Relaxed surfaces of GaMnN2 (I-42d)

Miller indices refer to the conventional cell with roughly a = 4.5 Å, c = 8.9 Å. A slab's termination, or an adsorbate's site, needn't be the most stable one. Unless it was free, the lattice is the bulk crystal's, which may come from another functional.

A (112) slab (12 Ga, 12 Mn and 24 N atoms), relaxed in r2SCAN with the first 16 atoms held:
48
Lattice="5.5668 0 0 0 6.3595 0 0 0 27.889" pbc="T T F"
N 1.258 0.008 12.322
N 4.041 1.582 12.322
N 1.313 3.186 12.318
N 4.097 4.763 12.318
Ga 2.202 1.597 12.975
Mn 4.978 3.183 12.982
Mn 2.195 4.767 12.982
Ga 4.986 6.352 12.975
N 4.926 0.007 14.907
N 2.143 1.583 14.907
N 4.871 3.187 14.911
N 2.087 4.762 14.911
Mn 3.024 0.003 15.571
Mn 0.241 1.587 15.571
Ga 3.032 3.172 15.564
Ga 0.248 4.777 15.564
N 2.265 1.683 7.403
N 5.005 3.305 7.417
N 2.104 4.708 7.444
N 5.075 6.252 7.353
Ga 3.171 0 7.779
Ga 0.378 1.595 7.767
Mn 3.14 3.203 7.824
Mn 0.35 4.759 7.837
N 3.171 3.153 9.717
N 0.371 4.742 9.696
N 3.24 0.034 9.793
N 0.278 1.622 9.795
Mn 1.298 0.034 10.374
Mn 4.081 1.562 10.427
Ga 1.296 3.173 10.38
Ga 4.112 4.771 10.382
N 2.952 0.02 17.5
N 0.169 1.572 17.499
N 3.005 3.163 17.483
N 0.222 4.789 17.484
Ga 3.898 1.598 18.118
Ga 1.114 6.355 18.119
Mn 1.149 3.182 18.17
Mn 3.932 4.771 18.168
N 3.935 1.672 20.099
N 1.15 6.281 20.1
N 1.147 3.151 20.368
N 3.93 4.802 20.363
Ga 4.877 3.222 20.454
Ga 2.093 4.731 20.454
Mn 4.893 0.123 20.766
Mn 2.112 1.47 20.767

A (101) slab (12 Ga, 12 Mn and 24 N atoms), relaxed in r2SCAN with the first 20 atoms held:
48
Lattice="5.5668 0 0 -1.659 8.2008 0 0 0 25.8324" pbc="T T F"
Ga 0.838 2.068 10.662
Ga 2.792 6.169 10.662
N -0.051 3.716 11.155
N 1.903 7.816 11.155
Mn 3.614 3.293 11.668
Mn 0.001 7.394 11.668
N 0.779 0.838 12.151
N 2.733 4.938 12.151
Mn 4.443 0.421 12.668
Mn 0.831 4.522 12.668
N 3.507 2.079 13.167
N -0.106 6.18 13.167
Ga 1.668 1.655 13.664
Ga 3.622 5.755 13.664
N 0.723 3.3 14.161
N 2.677 7.401 14.161
Ga 4.451 2.899 14.677
Ga 0.838 7 14.677
N 1.608 0.446 15.171
N 3.562 4.547 15.171
N 1.901 3.091 7.417
N 3.855 7.191 7.418
Mn 0.072 2.566 7.756
Mn 2.025 6.667 7.756
N 4.438 3.967 8.282
N 0.825 8.067 8.282
Mn 2.749 3.71 8.622
Mn -0.864 7.81 8.622
N -0.119 1.165 9.152
N 1.835 5.265 9.152
Ga 3.56 0.826 9.634
Ga -0.053 4.927 9.634
N 2.661 2.5 10.061
N -0.952 6.6 10.061
Mn 5.257 0.005 15.692
Mn 1.644 4.105 15.692
N 4.295 1.646 16.152
N 0.683 5.746 16.152
Mn 2.452 1.196 16.69
Mn 4.406 5.297 16.69
N 1.55 2.833 17.205
N 3.504 6.933 17.205
Ga -0.321 2.425 17.704
Ga 1.633 6.525 17.704
N 4.314 4.083 18.044
N 0.701 8.183 18.044
Ga 0.476 0.093 18.389
Ga 2.43 4.194 18.389

A (213) slab (28 Ga, 28 Mn and 56 N atoms), relaxed in r2SCAN with the first 44 atoms held:
112
Lattice="5.5668 0 0 -1.659 19.7685 0 0 0 25.7455" pbc="T T F"
Ga -0.286 7.164 10.686
Ga 1.668 17.048 10.686
N 5.221 0.534 10.888
N 1.608 10.418 10.888
Ga 2.497 8.713 11.106
Ga -1.116 18.597 11.106
N 2.438 2.056 11.301
N 4.392 11.94 11.301
Mn 3.319 0.357 11.528
Mn -0.294 10.241 11.528
N 5.166 3.603 11.725
N 1.553 13.487 11.725
Mn 0.536 1.885 11.943
Mn 2.49 11.77 11.943
N 2.382 5.122 12.137
N -1.231 15.007 12.137
Ga 3.327 3.417 12.351
Ga -0.286 13.302 12.351
N -0.346 6.672 12.553
N 1.608 16.556 12.553
Ga 0.543 4.966 12.772
Ga 2.497 14.85 12.772
N 2.438 8.193 12.966
N -1.175 18.078 12.966
Mn 3.319 6.494 13.194
Mn -0.294 16.378 13.194
N -0.401 9.74 13.39
N 1.553 19.625 13.39
Mn 0.536 8.023 13.608
Mn 2.49 17.907 13.608
N 0.428 1.376 13.803
N 2.382 11.26 13.803
Ga 3.327 9.555 14.017
Ga -0.286 19.439 14.017
N 3.267 2.925 14.219
N -0.346 12.809 14.219
Ga 4.156 1.219 14.437
Ga 0.543 11.103 14.437
N 0.484 4.446 14.632
N 2.438 14.331 14.632
Mn 1.365 2.747 14.859
Mn 3.319 12.632 14.859
N 3.212 5.994 15.056
N -0.401 15.878 15.056
N 0.517 6.611 7.376
N 2.471 16.495 7.376
Ga 1.854 5.254 7.579
Ga 3.808 15.139 7.579
Ga 4.232 6.361 7.812
Ga 0.619 16.245 7.812
N 3.347 8.138 7.897
N -0.266 18.022 7.897
Mn 1.466 7.93 8.225
N 0.506 9.483 8.21
Mn 3.42 17.814 8.225
N 2.46 19.368 8.21
N 1.564 1.039 8.526
N 3.518 10.924 8.526
Mn 4.326 9.365 8.653
Mn 0.713 19.249 8.653
Ga 5.24 1.026 8.986
N 4.361 2.78 9.007
Ga 1.627 10.911 8.986
N 0.748 12.665 9.007
N 1.39 4.171 9.204
N 3.344 14.055 9.204
Ga 2.452 2.516 9.403
Ga 4.406 12.4 9.403
N 4.423 5.667 9.696
N 0.81 15.551 9.696
Mn 5.219 4.032 9.886
Mn 1.606 13.917 9.886
N 1.531 7.395 10.035
N 3.485 17.279 10.035
Mn 2.454 5.612 10.253
Mn -1.159 15.496 10.253
N 4.323 8.84 10.433
N 0.71 18.724 10.433
Mn 4.19 4.279 15.308
Mn 0.577 14.163 15.308
N 0.46 7.55 15.523
N 2.413 17.434 15.523
Ga 1.369 5.835 15.641
Ga 3.323 15.719 15.641
N 3.196 8.991 15.867
N -0.417 18.876 15.867
Ga 4.179 7.357 16.129
Ga 0.567 17.241 16.129
N 4.186 0.733 16.348
N 0.573 10.618 16.348
Mn 1.416 8.895 16.561
Mn 3.37 18.78 16.561
Mn 2.309 0.412 16.912
Mn 4.263 10.296 16.912
N 1.386 2.191 16.986
N 3.34 12.076 16.986
Ga 5.106 2.17 17.108
Ga 1.493 12.054 17.108
N 4.191 3.748 17.442
N 0.578 13.632 17.442
Ga 2.342 3.693 17.503
Ga 4.296 13.577 17.503
N 1.451 5.339 17.602
N 3.405 15.223 17.602
N 4.049 6.881 17.991
N 0.436 16.766 17.991
Mn -0.435 5.346 18.231
N 1.55 8.34 18.168
Mn 1.519 15.23 18.231
N 3.504 18.224 18.168
Mn 2.338 6.805 18.403
Mn -1.275 16.689 18.403

A (111) slab (28 Ga, 28 Mn and 56 N atoms), relaxed in r2SCAN with the first 40 atoms held:
112
Lattice="6.3595 0 0 0 19.0756 0 0 0 24.502" pbc="T T F"
Mn 1.587 6.209 10.562
Ga 4.777 6.203 10.554
Ga 1.597 15.741 10.554
Mn 4.767 15.747 10.562
N 1.582 0.431 10.937
N 4.763 0.378 10.918
N 1.583 9.916 10.918
N 4.762 9.968 10.937
Mn 0.003 8.888 11.318
Ga 3.172 8.882 11.309
Mn 3.183 18.425 11.318
Ga 6.352 18.42 11.309
N 0.008 3.11 11.692
N 3.186 3.057 11.673
N 0.007 12.595 11.673
N 3.187 12.647 11.692
Ga 1.597 2.023 12.065
Mn 4.767 2.029 12.073
Mn 1.587 11.567 12.073
Ga 4.777 11.561 12.065
N 4.763 5.736 12.429
N 1.582 5.788 12.448
N 1.583 15.274 12.429
N 4.762 15.326 12.448
Mn 3.183 4.708 12.829
Ga 6.352 4.702 12.82
Mn 0.003 14.245 12.829
Ga 3.172 14.24 12.82
N 3.186 8.415 13.184
N 0.008 8.467 13.203
N 0.007 17.953 13.184
N 3.187 18.005 13.203
Ga 1.597 7.381 13.576
Mn 4.767 7.387 13.584
Mn 1.587 16.924 13.584
Ga 4.777 16.919 13.576
N 1.583 1.556 13.94
N 4.763 11.094 13.94
N 4.762 1.608 13.959
N 1.582 11.146 13.959
N 6.309 6.168 7.255
N 3.129 15.706 7.255
N 3.187 6.359 7.405
N 0.008 15.897 7.405
Mn 4.736 5.387 7.678
Mn 1.556 14.924 7.678
Ga 1.575 5.476 7.771
Ga 4.755 15.014 7.771
N 1.665 8.725 8.063
N 4.845 18.263 8.063
N 4.691 8.87 8.226
N 1.512 18.408 8.226
Ga 6.342 7.821 8.286
Ga 3.163 17.359 8.286
Mn 3.173 7.88 8.377
Mn 6.353 17.418 8.377
N 3.102 1.791 8.789
N 6.281 11.329 8.789
N 0.131 1.798 8.88
N 3.31 11.336 8.88
Ga 4.78 0.852 9.015
Ga 1.6 10.389 9.015
Mn 1.6 0.89 9.122
Mn 4.779 10.427 9.122
N 1.587 4.525 9.386
N 4.744 4.59 9.384
N 1.564 14.127 9.384
N 4.767 14.063 9.386
Ga 3.155 3.465 9.758
Mn 6.353 3.482 9.781
Mn 3.173 13.02 9.781
Ga 6.335 13.002 9.758
N 3.203 7.31 10.14
N 0.023 16.847 10.14
N 0.004 7.229 10.181
N 3.184 16.767 10.181
Ga 3.183 0.54 14.284
Ga 0.003 10.078 14.284
Mn 6.346 0.456 14.388
Mn 3.166 9.994 14.388
N 0.01 4.165 14.663
N 3.206 4.194 14.738
N 0.027 13.732 14.738
N 3.189 13.703 14.663
Mn 1.587 3.136 15.083
Ga 4.804 3.169 15.112
Ga 1.624 12.706 15.112
Mn 4.767 12.674 15.083
Ga 3.236 5.875 15.538
N 1.67 6.857 15.482
Ga 0.056 15.412 15.538
N 4.85 16.395 15.482
N 4.823 6.82 15.686
N 1.643 16.357 15.686
Mn 0.12 5.719 15.854
Mn 3.3 15.256 15.854
N 3.125 0.056 16.235
N 6.305 9.594 16.235
Ga 4.753 8.554 16.332
Ga 1.573 18.092 16.332
Mn 1.497 8.437 16.617
N 3.178 9.478 16.568
Mn 4.676 17.975 16.617
N 6.358 19.016 16.568
N 1.684 2.616 16.867
N 4.864 12.153 16.867
N 4.83 2.683 16.995
N 1.651 12.221 16.995
Ga 0.036 1.734 17.078
Ga 3.216 11.272 17.078
Mn 3.25 1.714 17.152
Mn 0.07 11.252 17.152
